Relaxed structures: Ibam SiS2(110) on Pm-3m KZnF3(100)

2 cells of SiS2(110) on 4 of KZnF3(100), with [001] along [011]; the film is strained by +3.6% and +3.3% in the plane and −1.1% along its normal. The learned potential PET-MAD placed the film on the substrate, for up to three pairs of terminations. DFT then relaxed up to 6 Å on each side of the interface, with the rest of the substrate held and the rest of the film rigid, and the same atoms of each slab alone.

The interface (60 F, 20 K, 32 S, 16 Si and 20 Zn atoms), relaxed in r2SCAN+rVV10:
148
Lattice="4.0344 4.0344 0 -8.0688 8.0688 0 0 0 51.2" pbc="T T F"
F 2.012 2.016 6.551
F -2.022 6.05 6.551
F 2.012 6.05 6.551
F -2.022 10.085 6.551
K -0.003 4.032 6.72
K 4.032 4.032 6.72
K -4.037 8.067 6.72
K -0.003 8.067 6.72
Zn 2.014 2.017 8.544
Zn -2.021 6.051 8.544
Zn 2.014 6.051 8.544
Zn -2.021 10.085 8.544
F -0.003 2.014 8.588
F -2.021 4.034 8.588
F 2.014 4.034 8.588
F -4.037 6.049 8.588
F -0.003 6.049 8.588
F -6.055 8.069 8.588
F -2.021 8.069 8.588
F -4.037 10.083 8.588
F 2.016 2.016 10.574
K -0.002 4.03 10.61
F -2.018 6.05 10.574
F 2.016 6.05 10.574
K -4.036 8.065 10.61
K -0.002 8.065 10.61
F -2.018 10.085 10.574
K -4.036 12.099 10.61
Zn -2.017 2.017 12.59
F 0 2.017 12.59
Zn 2.017 2.017 12.59
F -2.017 4.034 12.59
F 2.017 4.034 12.59
Zn -6.052 6.052 12.59
F -4.034 6.052 12.59
Zn -2.017 6.052 12.59
F 0 6.052 12.59
F -6.052 8.069 12.59
F -2.017 8.069 12.59
F -4.034 10.086 12.59
K 0 0 14.607
F -2.017 2.017 14.607
F 2.017 2.017 14.607
K -4.034 4.034 14.607
K 0 4.034 14.607
F -6.052 6.052 14.607
F -2.017 6.052 14.607
K -4.034 8.069 14.607
Zn -2.017 2.017 16.624
F 0 2.017 16.624
Zn 2.017 2.017 16.624
F -2.017 4.034 16.624
F 2.017 4.034 16.624
Zn -6.052 6.052 16.624
F -4.034 6.052 16.624
Zn -2.017 6.052 16.624
F 0 6.052 16.624
F -6.052 8.069 16.624
F -2.017 8.069 16.624
F -4.034 10.086 16.624
K 0 0 18.641
F -2.017 2.017 18.641
F 2.017 2.017 18.641
K -4.034 4.034 18.641
K 0 4.034 18.641
F -6.052 6.052 18.641
F -2.017 6.052 18.641
K -4.034 8.069 18.641
F -2.015 4.034 20.641
F 0.001 6.053 20.639
F -6.05 8.069 20.639
F -4.033 10.087 20.641
Zn -2.018 2.019 20.654
F 0.001 2.018 20.674
F 2.018 4.035 20.674
F -4.033 6.05 20.674
Zn -2.014 6.05 20.654
Zn -6.053 6.053 20.654
F -2.018 8.069 20.674
Zn -6.048 10.084 20.654
K 0.004 0.003 22.715
K 0.005 4.037 22.715
F -1.975 6.018 22.667
F -6.083 6.092 22.666
F 1.978 6.085 22.665
K -4.035 8.066 22.715
K -0.001 8.066 22.714
F -6.016 10.046 22.667
F 0.02 2.03 24.634
F 2.033 4.053 24.634
F -4.05 6.039 24.634
F -2.027 8.052 24.633
Zn -2.012 2.024 24.653
F -2.015 4.034 24.727
Zn -2.018 6.045 24.652
Zn -6.043 10.089 24.652
F -4.031 10.086 24.727
Zn -2.021 10.083 24.653
F 0.003 6.052 24.805
F -6.049 8.068 24.805
S -1.683 2.05 27.324
S 2.068 2.329 27.301
S -2.325 6.004 27.301
S -2.046 9.754 27.324
Si 0.204 2.194 28.357
Si 2.233 4.203 28.351
Si -4.198 5.839 28.352
Si -2.189 7.868 28.358
S 0.018 0.374 29.458
S 0.439 3.994 29.497
S -3.99 7.633 29.498
S -0.369 8.054 29.459
S -1.99 4.008 31.975
S -4.005 10.061 31.975
S 0.666 1.355 33.09
S -1.352 7.407 33.09
Si -3.285 3.286 33.524
Si -1.266 5.305 33.523
Si -7.318 7.322 33.523
Si -5.302 9.337 33.524
S 0.837 5.218 33.956
S -5.215 7.236 33.956
S -2.561 4.582 35.075
S -4.578 10.633 35.075
S 0.083 1.937 36.729
S -1.935 7.989 36.729
S 0.72 5.335 37.847
S -5.332 7.353 37.847
Si -1.213 1.214 38.281
Si 0.805 3.233 38.281
Si -5.246 5.25 38.281
Si -3.231 7.266 38.281
S 2.908 3.147 38.713
S -3.143 5.164 38.713
S -0.489 2.51 39.833
S -2.506 8.562 39.833
S 0.005 6.034 41.51
S -6.047 8.051 41.51
S 2.667 3.374 42.694
S -3.385 5.391 42.694
Si -1.272 5.293 43.071
Si 0.744 7.311 43.069
Si -5.307 9.328 43.069
Si -3.289 11.345 43.071
S -1.183 3.188 43.479
S -3.201 9.239 43.479
S -0.527 6.566 44.628
S -6.579 8.584 44.628

The strained slab of Ibam SiS2(110) alone (32 S and 16 Si atoms), relaxed in r2SCAN+rVV10:
48
Lattice="4.0344 4.0344 0 -8.0688 8.0688 0 0 0 30.72" pbc="T T F"
S 2.073 3.913 6.634
S -3.979 5.931 6.637
S -1.304 3.256 7.79
S -3.322 9.309 7.796
Si 0.803 3.165 8.192
Si 2.819 5.183 8.194
Si -3.232 7.201 8.196
Si -1.215 9.218 8.195
S 0.899 1.052 8.565
S -1.118 7.104 8.566
S 1.538 4.448 9.75
S -4.511 6.465 9.754
S -1.97 3.989 11.435
S -3.987 10.04 11.436
S 0.673 1.346 12.547
S -1.344 7.398 12.547
Si -3.277 3.277 12.982
Si -1.258 5.296 12.981
Si -7.31 7.313 12.981
Si -5.294 9.328 12.982
S 0.845 5.21 13.414
S -5.207 7.227 13.414
S -2.553 4.573 14.534
S -4.57 10.624 14.534
S 0.09 1.929 16.187
S -1.927 7.98 16.187
S 0.728 5.326 17.305
S -5.324 7.344 17.305
Si -1.206 1.205 17.739
Si 0.813 3.224 17.739
Si -5.239 5.242 17.739
Si -3.223 7.257 17.739
S 2.916 3.138 18.171
S -3.135 5.155 18.171
S -0.481 2.501 19.291
S -2.499 8.553 19.291
S 0.013 6.025 20.968
S -6.039 8.042 20.968
S 2.674 3.365 22.152
S -3.377 5.382 22.152
Si -1.264 5.284 22.529
Si 0.752 7.302 22.527
Si -5.3 9.319 22.527
Si -3.282 11.336 22.529
S -1.176 3.179 22.937
S -3.193 9.23 22.937
S -0.519 6.557 24.086
S -6.571 8.575 24.086

The interface (60 F, 20 K, 32 S, 16 Si and 20 Zn atoms), relaxed in r2SCAN+rVV10:
148
Lattice="4.0344 4.0344 0 -8.0688 8.0688 0 0 0 51.2" pbc="T T F"
F -2.027 4.033 6.548
F 2.008 4.033 6.548
F -6.061 8.067 6.548
F -2.027 8.067 6.548
F -0.006 2.02 6.55
Zn 2.01 2.018 6.616
F -4.041 6.055 6.55
Zn -2.025 6.052 6.616
F -0.006 6.055 6.55
Zn 2.01 6.052 6.616
F -4.041 10.089 6.55
Zn -2.025 10.087 6.616
K -0.005 4.034 8.535
K 4.029 4.034 8.535
K -4.039 8.068 8.535
K -0.005 8.068 8.535
F 2.013 2.017 8.603
F -2.021 6.051 8.603
F 2.013 6.051 8.603
F -2.021 10.085 8.603
F -0.004 2.017 10.613
Zn 2.013 2.019 10.617
F -2.022 4.036 10.614
F 2.012 4.036 10.614
F -4.038 6.051 10.613
Zn -2.021 6.053 10.617
F -0.004 6.051 10.613
Zn 2.013 6.053 10.617
F -6.056 8.071 10.614
F -2.022 8.071 10.614
F -4.038 10.085 10.613
Zn -2.021 10.087 10.617
K 0 0 12.628
F -2.017 2.017 12.628
F 2.017 2.017 12.628
K -4.034 4.034 12.628
K 0 4.034 12.628
F -6.052 6.052 12.628
F -2.017 6.052 12.628
K -4.034 8.069 12.628
Zn -2.017 2.017 14.645
F 0 2.017 14.645
Zn 2.017 2.017 14.645
F -2.017 4.034 14.645
F 2.017 4.034 14.645
Zn -6.052 6.052 14.645
F -4.034 6.052 14.645
Zn -2.017 6.052 14.645
F 0 6.052 14.645
F -6.052 8.069 14.645
F -2.017 8.069 14.645
F -4.034 10.086 14.645
K 0 0 16.662
F -2.017 2.017 16.662
F 2.017 2.017 16.662
K -4.034 4.034 16.662
K 0 4.034 16.662
F -6.052 6.052 16.662
F -2.017 6.052 16.662
K -4.034 8.069 16.662
Zn -2.017 2.017 18.679
F 0 2.017 18.679
Zn 2.017 2.017 18.679
F -2.017 4.034 18.679
F 2.017 4.034 18.679
Zn -6.052 6.052 18.679
F -4.034 6.052 18.679
Zn -2.017 6.052 18.679
F 0 6.052 18.679
F -6.052 8.069 18.679
F -2.017 8.069 18.679
F -4.034 10.086 18.679
K 0.001 0 20.669
K -4.034 4.034 20.668
K 0.002 4.034 20.666
F -6.05 6.056 20.692
F -2.013 6.051 20.692
F 2.014 6.05 20.691
K -4.034 8.068 20.666
F -6.051 10.081 20.692
Zn -2.016 2.02 22.725
F 0.005 2.011 22.667
F -2.016 4.034 22.661
F 2.015 4.037 22.669
Zn -2.013 6.047 22.724
F 0.004 6.049 22.691
F -4.037 6.056 22.67
F -6.051 8.066 22.693
F -2.008 8.065 22.666
Zn -6.046 10.083 22.724
F -4.033 10.083 22.662
Zn -2.019 10.085 22.726
K 0.014 4.003 24.529
K 4.005 4.042 24.547
K -4.041 4.063 24.546
K -4 8.055 24.529
F -1.983 2.043 24.713
F 2.039 2.043 24.708
F -2.04 6.031 24.708
F -2.042 10.052 24.713
S 0.069 6.012 27.249
S -6.002 8.013 27.246
S 2.724 3.344 28.351
S -3.333 5.358 28.351
Si -3.228 3.258 28.8
Si -1.231 5.298 28.792
Si -7.278 7.278 28.8
Si -5.28 9.31 28.787
S -1.118 3.186 29.185
S -3.167 9.201 29.18
S -0.498 6.583 30.353
S -6.56 8.582 30.351
S 2.272 4.331 31.973
S -3.779 6.348 31.973
S -1.13 3.702 33.089
S -3.147 9.754 33.089
Si -1.045 1.6 33.523
Si 0.971 3.616 33.523
Si -5.081 5.633 33.523
Si -3.062 7.652 33.523
S 1.058 1.514 33.955
S -0.959 7.566 33.955
S 1.695 4.911 35.075
S -4.356 6.929 35.075
S -1.713 4.285 36.728
S -3.73 10.336 36.728
S 0.941 1.631 37.846
S -1.076 7.683 37.846
Si -3.009 3.561 38.281
Si -0.991 5.58 38.28
Si -7.042 7.598 38.28
Si -5.026 9.613 38.281
S 1.113 5.494 38.713
S -4.939 7.511 38.713
S -2.285 4.857 39.833
S -4.302 10.909 39.833
S 0.226 2.329 41.509
S -1.791 8.381 41.509
S 0.871 5.721 42.693
S -5.181 7.738 42.693
Si -1.051 1.589 43.07
Si 0.966 3.607 43.069
Si -5.086 5.624 43.069
Si -3.068 7.64 43.07
S 3.072 3.518 43.478
S -2.979 5.535 43.478
S -0.306 2.862 44.627
S -2.323 8.913 44.627
